Relaxed structures from a DFT study of Si on Ga's site at the intrinsic stacking fault on (111) in GaP (F-43m)

They can include metastable forms, forms that only their symmetry keeps from distorting, and reference structures, such as a clean host or a free molecule. Many lattices were held, and may come from another functional. Learned potentials proposed many of the starting structures, and made any amorphous part.

A periodic cell with the fault and a point defect at one site (95 Ga, 96 P and 1 Si atoms, charge +1), relaxed in r2SCAN:
192
Lattice="11.5961 -6.695 0 0 13.3901 0 0 0 25.2799" pbc="T T T"
P 9.661 -3.346 2.347
P 0 0 2.348
P 3.866 0 2.347
P 1.933 3.348 2.347
P 5.8 3.348 2.347
P 1.933 10.04 2.347
P 5.799 -3.348 2.351
P 7.731 -0.001 2.351
P 9.663 3.347 2.351
P 0 6.695 2.351
P 3.865 6.695 2.351
P 7.73 6.694 2.351
Ga 7.732 -4.464 3.137
Ga 11.594 -4.462 3.129
Ga 5.798 -1.116 3.135
Ga 9.665 -1.116 3.137
Ga 3.867 2.233 3.128
Ga 7.73 2.231 3.137
Ga 1.933 5.579 3.134
Ga 5.797 5.579 3.137
Ga 9.664 5.579 3.135
Ga 0 8.928 3.137
Ga 3.866 8.928 3.137
Ga 1.933 12.272 3.129
P 7.733 -4.465 5.51
P 11.593 -4.461 5.5
P 5.799 -1.116 5.506
P 9.666 -1.116 5.51
P 3.868 2.234 5.499
P 7.729 2.23 5.51
P 1.933 5.58 5.506
P 5.796 5.578 5.51
P 9.663 5.579 5.506
P 0 8.929 5.51
P 3.866 8.929 5.51
P 1.933 12.27 5.5
Ga 9.666 -5.582 6.292
Ga 3.866 -2.227 6.292
Ga 7.732 -2.232 6.289
Ga 1.933 1.116 6.258
Ga 5.795 1.113 6.291
Ga 9.663 1.116 6.293
Ga 0.004 4.462 6.291
Ga 3.862 4.462 6.291
Ga 7.73 4.463 6.289
Ga 1.933 7.812 6.289
Ga 5.798 7.811 6.293
Ga -0.001 11.162 6.292
P 1.932 1.116 8.632
P 9.668 -5.58 8.669
P 3.864 -2.227 8.669
P 7.73 -2.231 8.659
P 5.793 1.115 8.669
P 9.663 1.116 8.665
P 0.003 4.46 8.669
P 3.862 4.46 8.669
P 7.732 4.464 8.659
P 1.933 7.81 8.659
P 5.798 7.811 8.665
P 0.001 11.163 8.669
Ga 9.661 -3.346 9.447
Ga 0.017 0.01 9.438
Ga 3.848 0.01 9.437
Ga 1.933 3.328 9.437
Ga 5.801 3.349 9.447
Ga 1.933 10.04 9.447
Ga 5.799 -3.346 9.452
Ga 7.73 -0.001 9.452
Ga 9.663 3.349 9.452
Ga 0.002 6.695 9.451
Ga 3.864 6.695 9.452
Ga 7.732 6.694 9.453
P 5.783 -3.333 11.832
P 9.651 -3.34 11.827
P 7.71 0.006 11.833
P 5.811 3.355 11.827
P 9.679 3.362 11.833
P 0.006 6.675 11.832
P 3.86 6.675 11.833
P 7.751 6.701 11.833
P 1.933 10.028 11.827
P 0.068 0.039 11.858
P 3.796 0.04 11.858
P 1.933 3.268 11.857
Ga 9.666 -5.551 12.648
Ga 7.719 -2.225 12.639
Ga 11.574 -2.248 12.648
Si 1.932 1.116 12.622
Ga 5.795 1.143 12.648
Ga 9.663 1.116 12.632
Ga 3.888 4.447 12.648
Ga 7.743 4.47 12.64
Ga 1.933 7.797 12.639
Ga 5.798 7.811 12.632
Ga 0.025 11.146 12.648
Ga 3.84 11.147 12.648
P 1.933 1.116 14.917
P 9.657 -5.574 15.013
P 7.73 -2.231 15.01
P 11.588 -2.228 15.012
P 5.805 1.121 15.012
P 9.664 1.116 15.005
P 3.874 4.466 15.012
P 7.732 4.464 15.011
P 1.933 7.81 15.01
P 5.798 7.811 15.005
P 0.002 11.15 15.013
P 3.864 11.15 15.012
Ga 5.804 -3.352 15.806
Ga 9.659 -3.344 15.814
Ga 3.882 -0.009 15.779
Ga 7.738 -0.002 15.806
Ga 9.658 3.343 15.806
Ga 1.933 3.366 15.779
Ga 5.804 3.351 15.814
Ga -0.001 6.703 15.806
Ga 3.867 6.702 15.806
Ga 7.724 6.693 15.806
Ga 11.58 6.686 15.779
Ga 1.933 10.036 15.814
P 0.011 0.006 18.142
P 3.854 0.006 18.142
P 1.933 3.334 18.142
P 9.661 -3.346 18.17
P 7.73 0.002 18.165
P 11.595 -0.002 18.165
P 5.801 3.349 18.17
P 9.666 3.347 18.165
P 3.867 6.693 18.165
P 7.731 6.698 18.165
P 1.933 10.039 18.17
P 5.796 10.042 18.165
Ga 5.793 -1.112 18.943
Ga 1.933 5.573 18.943
Ga 9.668 5.582 18.944
Ga 7.728 -4.462 18.96
Ga 9.661 -1.114 18.959
Ga -0.001 2.232 18.951
Ga 3.866 2.232 18.95
Ga 7.733 2.233 18.96
Ga 5.8 5.581 18.959
Ga 0 8.924 18.96
Ga 3.866 8.924 18.959
Ga 1.933 12.273 18.951
P 7.73 -4.463 21.321
P 1.933 -1.115 21.314
P 5.793 -1.113 21.309
P 9.662 -1.115 21.321
P 0.001 2.231 21.314
P 3.864 2.231 21.314
P 7.732 2.232 21.321
P 1.932 5.573 21.309
P 5.799 5.58 21.321
P 9.669 5.582 21.31
P 0 8.925 21.321
P 3.865 8.925 21.321
Ga 9.664 -5.579 22.106
Ga 3.864 -2.232 22.106
Ga 7.727 -2.229 22.105
Ga 1.933 1.116 22.107
Ga 5.797 1.116 22.106
Ga 9.663 1.116 22.111
Ga 0 4.462 22.106
Ga 3.865 4.462 22.106
Ga 7.735 4.466 22.105
Ga 1.933 7.806 22.105
Ga 5.798 7.81 22.111
Ga 0.001 11.158 22.106
P 9.663 -5.579 24.472
P 3.865 -2.232 24.472
P 7.728 -2.23 24.472
P 1.933 1.116 24.472
P 5.798 1.116 24.472
P 9.663 1.116 24.476
P 0 4.463 24.472
P 3.865 4.463 24.472
P 7.734 4.465 24.471
P 1.933 7.807 24.471
P 5.798 7.811 24.476
P 0 11.158 24.472
Ga 5.797 -3.347 25.262
Ga 9.661 -3.347 25.258
Ga 0 0 25.26
Ga 3.865 0 25.259
Ga 7.73 0 25.262
Ga 1.933 3.347 25.259
Ga 5.8 3.348 25.258
Ga 9.664 3.348 25.262
Ga 0 6.694 25.262
Ga 3.865 6.694 25.262
Ga 7.731 6.695 25.262
Ga 1.933 10.04 25.258

A periodic cell with the fault and a point defect at one site (95 Ga, 96 P and 1 Si atoms, charge +1), relaxed in r2SCAN:
192
Lattice="11.5961 -6.695 0 0 13.3901 0 0 0 25.2799" pbc="T T T"
P -0.001 0 2.346
P 7.73 0 2.347
P 3.865 6.695 2.347
P 7.728 6.695 2.35
P 5.804 -3.351 2.356
P 9.662 -3.345 2.35
P 3.867 -0.001 2.35
P 1.933 3.35 2.35
P 5.791 3.344 2.356
P 9.661 3.346 2.35
P 0 6.703 2.356
P 1.934 10.041 2.35
Ga 7.738 -4.468 3.144
Ga 1.934 -1.116 3.123
Ga 5.801 -1.117 3.133
Ga 9.663 -1.112 3.133
Ga 0 2.233 3.123
Ga 3.857 2.227 3.144
Ga 7.727 2.23 3.133
Ga 1.932 5.583 3.133
Ga 5.795 5.577 3.133
Ga 9.662 5.579 3.123
Ga 0 8.936 3.144
Ga 3.868 8.925 3.133
P 7.743 -4.47 5.525
P 1.94 -1.12 5.499
P 5.804 -1.119 5.505
P 9.664 -1.109 5.505
P 0 2.24 5.499
P 3.853 2.224 5.525
P 7.725 2.229 5.505
P 1.933 5.586 5.505
P 5.792 5.576 5.505
P 9.656 5.575 5.499
P 0 8.941 5.525
P 3.871 8.923 5.505
Ga 9.686 -5.592 6.279
Ga 3.875 -2.237 6.285
Ga 7.738 -2.232 6.294
Ga 1.91 1.103 6.279
Ga 5.794 1.11 6.294
Ga 9.66 1.123 6.294
Ga 0 4.474 6.285
Ga 3.858 4.463 6.294
Ga 7.722 4.458 6.285
Ga 1.936 7.817 6.294
Ga 5.802 7.805 6.294
Ga 0 11.185 6.279
P 9.732 -5.618 8.688
P 3.879 -2.239 8.654
P 7.747 -2.244 8.662
P 1.865 1.076 8.688
P 5.78 1.108 8.662
P 9.668 1.136 8.662
P 0.001 4.478 8.653
P 3.85 4.45 8.662
P 7.719 4.456 8.654
P 1.931 7.83 8.662
P 5.818 7.804 8.662
P 0.001 11.237 8.688
Ga 5.812 -3.355 9.464
Ga 9.689 -3.336 9.474
Si 0 0 9.455
Ga 3.863 -0.028 9.474
Ga 7.732 0 9.462
Ga 5.786 3.34 9.463
Ga 1.908 3.359 9.474
Ga 9.642 3.364 9.474
Ga 0.001 6.71 9.464
Ga 3.866 6.695 9.462
Ga 7.734 6.667 9.474
Ga 1.956 10.059 9.474
P 0.001 0 11.75
P 5.8 -3.348 11.835
P 9.665 -3.339 11.838
P 3.873 -0.006 11.838
P 7.732 0 11.835
P 5.799 3.347 11.835
P 9.657 3.344 11.838
P 1.932 3.355 11.838
P 0.001 6.695 11.835
P 3.867 6.694 11.835
P 7.725 6.69 11.838
P 1.942 10.038 11.838
Ga 9.647 -5.569 12.612
Ga 3.871 -2.235 12.644
Ga 7.725 -2.228 12.639
Ga 1.951 1.126 12.612
Ga 5.805 1.119 12.639
Ga 9.664 1.109 12.639
Ga 0.001 4.469 12.644
Ga 3.872 4.466 12.639
Ga 7.727 4.46 12.644
Ga 1.934 7.803 12.639
Ga 5.793 7.814 12.639
Ga 0.001 11.137 12.612
P 9.673 -5.584 14.985
P 3.869 -2.234 15.011
P 7.733 -2.232 15.009
P 1.926 1.111 14.986
P 5.799 1.115 15.009
P 9.665 1.117 15.009
P 0.001 4.466 15.011
P 3.866 4.463 15.009
P 7.73 4.462 15.011
P 1.934 7.812 15.009
P 5.8 7.81 15.009
P 0.002 11.168 14.986
Ga 9.667 -3.351 15.794
Ga 5.803 -3.35 15.804
Ga 0.001 0 15.799
Ga 3.863 0 15.794
Ga 7.732 0 15.804
Ga 1.932 3.344 15.794
Ga 5.796 3.345 15.804
Ga 9.667 3.35 15.794
Ga 0.001 6.698 15.804
Ga 3.867 6.695 15.804
Ga 7.736 6.695 15.794
Ga 1.933 10.045 15.794
P 9.664 -3.352 18.158
P 5.798 -3.348 18.165
P 0.001 0 18.16
P 3.863 0.002 18.158
P 7.731 -0.001 18.164
P 1.933 3.343 18.158
P 5.799 3.347 18.165
P 9.667 3.349 18.158
P 0.001 6.694 18.165
P 3.866 6.695 18.164
P 7.735 6.697 18.157
P 1.93 10.044 18.158
Ga 9.664 -1.119 18.95
Ga 7.734 2.232 18.95
Ga 5.801 5.58 18.95
Ga 7.732 -4.464 18.952
Ga 1.934 -1.116 18.951
Ga 5.796 -1.115 18.95
Ga 0.001 2.232 18.951
Ga 3.866 2.231 18.952
Ga 1.934 5.576 18.95
Ga 9.664 5.579 18.951
Ga 0.001 8.926 18.952
Ga 3.864 8.927 18.95
P 7.731 -4.464 21.317
P 1.933 -1.116 21.317
P 5.797 -1.115 21.316
P 9.663 -1.118 21.316
P 0 2.231 21.317
P 3.865 2.232 21.317
P 7.732 2.232 21.316
P 1.932 5.577 21.316
P 5.799 5.58 21.316
P 9.663 5.579 21.317
P 0 8.926 21.317
P 3.864 8.927 21.316
Ga 9.663 -5.579 22.104
Ga 3.865 -2.232 22.107
Ga 7.73 -2.232 22.103
Ga 1.933 1.116 22.104
Ga 5.799 1.116 22.104
Ga 9.663 1.115 22.103
Ga 0 4.463 22.107
Ga 3.866 4.464 22.103
Ga 7.731 4.463 22.106
Ga 1.933 7.81 22.104
Ga 5.797 7.811 22.103
Ga 0 11.158 22.104
P 9.662 -5.579 24.473
P 3.866 -2.233 24.476
P 7.73 -2.232 24.472
P 1.933 1.116 24.473
P 5.798 1.116 24.472
P 9.663 1.115 24.472
P -0.001 4.465 24.476
P 3.865 4.463 24.472
P 7.729 4.462 24.476
P 1.932 7.81 24.472
P 5.797 7.811 24.472
P -0.001 11.157 24.473
Ga 5.8 -3.349 25.262
Ga 9.662 -3.347 25.258
Ga 0 0 25.254
Ga 3.866 0 25.258
Ga 7.73 0 25.257
Ga 1.933 3.348 25.258
Ga 5.795 3.346 25.262
Ga 9.663 3.346 25.258
Ga -0.001 6.698 25.262
Ga 3.865 6.695 25.257
Ga 7.729 6.696 25.258
Ga 1.932 10.041 25.258

A periodic cell with the fault and a point defect at one site (95 Ga, 96 P and 1 Si atoms, charge +1), relaxed in r2SCAN:
192
Lattice="11.5961 -6.695 0 0 13.3901 0 0 0 25.2799" pbc="T T T"
P 5.796 -3.347 2.347
P 9.664 -3.348 2.348
P 0 -0.001 2.349
P 3.866 -0.001 2.348
P 1.933 3.347 2.348
P 5.801 3.348 2.347
P 9.664 3.347 2.348
P 0 6.691 2.347
P 7.731 6.694 2.348
P 1.933 10.042 2.348
P 7.731 -0.001 2.352
P 3.866 6.694 2.352
Ga 7.73 -4.463 3.133
Ga 1.934 -1.117 3.135
Ga 5.798 -1.116 3.138
Ga 9.664 -1.117 3.138
Ga 0.001 2.232 3.135
Ga 3.867 2.232 3.133
Ga 7.732 2.232 3.138
Ga 1.933 5.578 3.138
Ga 5.8 5.579 3.138
Ga 9.664 5.578 3.135
Ga 0.001 8.924 3.133
Ga 3.866 8.926 3.138
P 7.731 -4.463 5.502
P 1.935 -1.117 5.504
P 5.8 -1.117 5.507
P 9.666 -1.116 5.507
P 0.002 2.232 5.504
P 3.869 2.232 5.502
P 7.732 2.231 5.507
P 1.934 5.579 5.507
P 5.8 5.578 5.507
P 9.665 5.578 5.504
P 0.002 8.924 5.502
P 3.868 8.926 5.508
Ga 9.664 -5.579 6.284
Ga 3.867 -2.232 6.293
Ga 7.734 -2.232 6.292
Ga 1.937 1.116 6.284
Ga 5.8 1.114 6.292
Ga 9.665 1.116 6.292
Ga 0.002 4.462 6.293
Ga 3.866 4.462 6.292
Ga 7.734 4.463 6.293
Ga 1.936 7.811 6.292
Ga 5.801 7.809 6.292
Ga 0.002 11.155 6.284
P 9.663 -5.578 8.654
P 3.867 -2.232 8.665
P 7.735 -2.233 8.663
P 1.938 1.117 8.654
P 5.799 1.114 8.663
P 9.666 1.117 8.663
P 0.003 4.462 8.665
P 3.866 4.462 8.663
P 7.734 4.463 8.665
P 1.936 7.812 8.663
P 5.802 7.809 8.663
P 0.003 11.155 8.654
Ga 5.802 -3.348 9.449
Ga 0.003 0 9.42
Ga 5.8 3.347 9.449
Ga 0.003 6.696 9.449
Ga 9.667 -3.351 9.453
Ga 3.865 0 9.453
Ga 7.734 0 9.452
Ga 1.935 3.344 9.453
Ga 9.668 3.349 9.453
Ga 3.868 6.695 9.452
Ga 7.736 6.695 9.453
Ga 1.933 10.044 9.453
P 9.666 -3.353 11.842
P 5.8 -3.348 11.832
P 0.002 0 11.805
P 3.862 0.001 11.842
P 7.733 0 11.836
P 1.933 3.342 11.842
P 5.799 3.347 11.831
P 9.669 3.351 11.842
P 0.002 6.696 11.832
P 3.867 6.695 11.836
P 7.738 6.697 11.842
P 1.931 10.046 11.842
Ga 9.683 -5.589 12.613
Ga 3.869 -2.233 12.623
Ga 7.732 -2.233 12.626
Ga 1.918 1.106 12.613
Ga 5.799 1.117 12.626
Ga 9.667 1.116 12.626
Ga 0.002 4.466 12.623
Ga 3.867 4.462 12.626
Ga 7.73 4.462 12.623
Ga 1.933 7.811 12.626
Ga 5.8 7.812 12.626
Ga 0.002 11.179 12.613
P 9.732 -5.618 15.032
P 3.878 -2.239 15.003
P 7.746 -2.245 15.005
P 1.865 1.077 15.033
P 5.779 1.111 15.005
P 9.669 1.136 15.006
P 3.851 4.45 15.005
P 0 4.478 15.003
P 7.719 4.457 15.003
P 1.929 7.831 15.005
P 5.818 7.806 15.005
P 0.001 11.238 15.033
Ga 5.811 -3.354 15.807
Ga 9.687 -3.336 15.816
Si 0 0 15.796
Ga 3.864 -0.026 15.816
Ga 7.731 0.001 15.8
Ga 5.786 3.341 15.807
Ga 1.91 3.359 15.816
Ga 9.643 3.363 15.816
Ga 0.001 6.71 15.807
Ga 3.866 6.695 15.8
Ga 7.733 6.669 15.816
Ga 1.955 10.058 15.816
P -0.001 0 18.078
P 5.797 -3.347 18.167
P 9.656 -3.343 18.169
P 3.871 0.003 18.169
P 7.729 0 18.162
P 11.595 0.001 18.167
P 5.796 3.348 18.167
P 9.662 3.341 18.169
P 1.937 3.352 18.169
P 3.864 6.695 18.162
P 7.723 6.699 18.169
P 1.932 10.036 18.169
Ga 11.595 -4.443 18.936
Ga 1.949 -1.126 18.936
Ga 9.645 5.569 18.936
Ga 7.725 -4.46 18.965
Ga 5.804 -1.118 18.961
Ga 9.661 -1.108 18.961
Ga 3.869 2.235 18.965
Ga 7.724 2.227 18.961
Ga 1.932 5.587 18.961
Ga 5.79 5.577 18.961
Ga -0.001 8.922 18.965
Ga 3.87 8.922 18.961
P 7.727 -4.463 21.323
P 11.594 -4.477 21.299
P 1.919 -1.109 21.299
P 5.796 -1.114 21.321
P 9.66 -1.117 21.32
P 3.865 2.233 21.323
P 7.731 2.231 21.32
P 11.594 2.23 21.323
P 1.932 5.578 21.32
P 5.797 5.581 21.32
P 9.673 5.586 21.299
P 3.862 8.926 21.32
Ga 9.66 -5.578 22.108
Ga 3.858 -2.229 22.099
Ga 7.728 -2.231 22.114
Ga 11.594 -2.238 22.099
Ga 1.932 1.117 22.108
Ga 5.798 1.117 22.114
Ga 9.661 1.114 22.114
Ga 3.865 4.464 22.114
Ga 7.734 4.467 22.099
Ga 11.594 4.462 22.108
Ga 1.931 7.809 22.114
Ga 5.795 7.812 22.114
P 9.663 -5.58 24.471
P 3.859 -2.229 24.465
P 7.729 -2.232 24.476
P 11.595 -2.238 24.465
P 1.93 1.115 24.471
P 5.798 1.116 24.476
P 9.662 1.114 24.476
P 3.865 4.463 24.476
P 7.734 4.466 24.465
P 1.931 7.809 24.476
P 5.796 7.811 24.476
P -0.001 11.159 24.471
Ga 5.793 -3.346 25.26
Ga 9.662 -3.348 25.262
Ga -0.001 0 25.263
Ga 3.864 0 25.262
Ga 7.73 0 25.266
Ga 1.932 3.346 25.261
Ga 5.801 3.349 25.26
Ga 9.663 3.347 25.262
Ga -0.001 6.69 25.26
Ga 3.864 6.695 25.266
Ga 7.73 6.695 25.262
Ga 1.931 10.042 25.262

A periodic cell with the fault and a point defect at one site (95 Ga, 96 P and 1 Si atoms, charge +1), relaxed in r2SCAN:
192
Lattice="11.5961 -6.695 0 0 13.3901 0 0 0 25.2799" pbc="T T T"
P 5.804 -3.351 2.349
P 3.872 -0.004 2.343
P 7.736 -0.004 2.349
P 9.658 3.344 2.349
P 1.932 3.355 2.343
P 0 6.701 2.349
P 3.865 6.701 2.349
P 7.725 6.691 2.349
P 11.589 6.691 2.343
P 9.676 -3.355 2.369
P 5.785 3.34 2.37
P 1.933 10.057 2.37
Ga 1.932 -1.09 3.125
Ga 5.807 -1.121 3.13
Ga 9.67 -1.116 3.137
Ga 0.022 2.219 3.125
Ga 3.842 2.218 3.125
Ga 7.728 2.225 3.138
Ga 11.593 2.238 3.137
Ga 1.933 5.589 3.13
Ga 5.791 5.579 3.138
Ga 9.655 5.574 3.13
Ga 3.869 8.932 3.137
Ga 7.734 8.921 3.137
P 7.749 -4.47 5.506
P 5.81 -1.122 5.5
P 9.678 -1.127 5.506
P 1.933 -1.038 5.536
P 0.067 2.193 5.535
P 3.798 2.193 5.536
P 7.713 2.225 5.507
P 1.933 5.593 5.5
P 5.783 5.567 5.507
P 9.652 5.573 5.5
P 0.003 8.946 5.506
P 3.863 8.946 5.506
Ga 3.887 -2.217 6.314
Ga 7.743 -2.238 6.302
Si 1.932 1.116 6.301
Ga 5.796 1.09 6.314
Ga 9.663 1.116 6.302
Ga 0.023 4.475 6.314
Ga 3.842 4.475 6.314
Ga 7.719 4.457 6.302
Ga 11.575 4.479 6.314
Ga 1.933 7.825 6.302
Ga 5.798 7.811 6.302
Ga 9.665 7.785 6.314
P 1.933 1.117 8.582
P 9.656 -5.576 8.667
P 7.731 -2.231 8.662
P 11.591 -2.226 8.667
P 5.805 1.119 8.667
P 9.663 1.117 8.663
P 3.871 4.469 8.667
P 7.73 4.464 8.663
P 11.595 4.457 8.667
P 1.933 7.812 8.662
P 5.798 7.811 8.663
P 3.867 11.152 8.667
Ga 3.884 -0.011 9.441
Ga 1.933 3.37 9.441
Ga 11.577 6.685 9.441
Ga 5.806 -3.351 9.466
Ga 9.659 -3.344 9.466
Ga 7.738 -0.004 9.466
Ga 9.656 3.344 9.466
Ga 5.803 3.351 9.467
Ga 0.001 6.705 9.466
Ga 3.865 6.705 9.466
Ga 7.724 6.691 9.466
Ga 1.933 10.038 9.466
P 5.798 -3.346 11.836
P 9.662 -3.346 11.834
P 0.009 0.006 11.814
P 3.857 0.006 11.815
P 7.731 0.001 11.836
P 1.933 3.339 11.815
P 5.799 3.349 11.835
P 9.664 3.349 11.836
P 0 6.696 11.836
P 3.865 6.696 11.836
P 7.731 6.696 11.835
P 1.933 10.042 11.834
Ga 9.666 -5.578 12.625
Ga 3.864 -2.228 12.626
Ga 7.73 -2.23 12.636
Ga 1.933 1.117 12.633
Ga 5.795 1.116 12.626
Ga 9.663 1.117 12.636
Ga 0.002 4.462 12.625
Ga 3.864 4.462 12.626
Ga 7.732 4.465 12.636
Ga 1.933 7.811 12.636
Ga 5.798 7.812 12.636
Ga 0.001 11.162 12.625
P 9.666 -5.58 14.999
P 3.866 -2.227 15
P 7.732 -2.231 15.007
P 1.933 1.117 15.005
P 5.796 1.115 15
P 9.664 1.117 15.008
P 0.003 4.463 15
P 3.863 4.464 15
P 7.731 4.464 15.007
P 1.933 7.813 15.007
P 5.798 7.812 15.008
P 0 11.162 15
Ga 5.798 -3.345 15.796
Ga 9.667 -3.348 15.793
Ga 0 0.001 15.797
Ga 3.866 0.001 15.798
Ga 7.73 0.001 15.797
Ga 1.933 3.349 15.798
Ga 5.796 3.348 15.793
Ga 9.665 3.35 15.797
Ga 0.001 6.695 15.796
Ga 3.865 6.695 15.797
Ga 7.733 6.697 15.796
Ga 1.934 10.047 15.793
P 5.797 -3.346 18.161
P 9.664 -3.347 18.158
P 0 0 18.162
P 3.866 0 18.162
P 7.73 0.001 18.162
P 1.933 3.348 18.162
P 5.798 3.348 18.159
P 9.664 3.349 18.161
P 0 6.695 18.161
P 3.865 6.695 18.161
P 7.732 6.696 18.161
P 1.933 10.044 18.158
Ga 7.731 -4.462 18.947
Ga 1.933 -1.116 18.948
Ga 9.663 -1.116 18.947
Ga 0 2.233 18.948
Ga 3.866 2.233 18.948
Ga 7.731 2.233 18.947
Ga 5.799 5.579 18.947
Ga 0.001 8.927 18.947
Ga 3.865 8.927 18.947
Ga 5.799 -1.115 18.951
Ga 1.933 5.58 18.951
Ga 9.663 5.579 18.951
P 7.731 -4.463 21.316
P 1.933 -1.117 21.317
P 5.8 -1.117 21.321
P 9.663 -1.116 21.316
P -0.001 2.232 21.317
P 3.866 2.232 21.317
P 7.731 2.232 21.316
P 1.933 5.581 21.321
P 5.798 5.579 21.316
P 9.662 5.578 21.321
P 0 8.927 21.316
P 3.865 8.927 21.316
Ga 9.662 -5.579 22.102
Ga 3.865 -2.232 22.102
Ga 7.734 -2.233 22.106
Ga 1.933 1.116 22.099
Ga 5.799 1.116 22.102
Ga 9.663 1.116 22.1
Ga -0.001 4.464 22.102
Ga 3.866 4.464 22.102
Ga 7.728 4.462 22.107
Ga 1.933 7.815 22.106
Ga 5.798 7.811 22.1
Ga 0 11.157 22.102
P 3.867 -2.234 24.474
P 7.738 -2.236 24.48
P 1.933 1.115 24.47
P 5.8 1.114 24.474
P 9.663 1.116 24.471
P -0.001 4.465 24.474
P 3.866 4.465 24.474
P 7.723 4.459 24.48
P 11.594 4.461 24.474
P 1.933 7.819 24.48
P 5.798 7.81 24.471
P 9.661 7.81 24.474
Ga 3.866 -0.001 25.247
Ga 1.933 3.349 25.247
Ga 11.595 6.694 25.247
Ga 9.672 -3.353 25.268
Ga 5.802 -3.349 25.257
Ga 7.734 -0.002 25.257
Ga 5.789 3.342 25.269
Ga 9.66 3.346 25.257
Ga 0.001 6.699 25.257
Ga 3.865 6.699 25.257
Ga 7.728 6.692 25.257
Ga 1.933 10.052 25.268
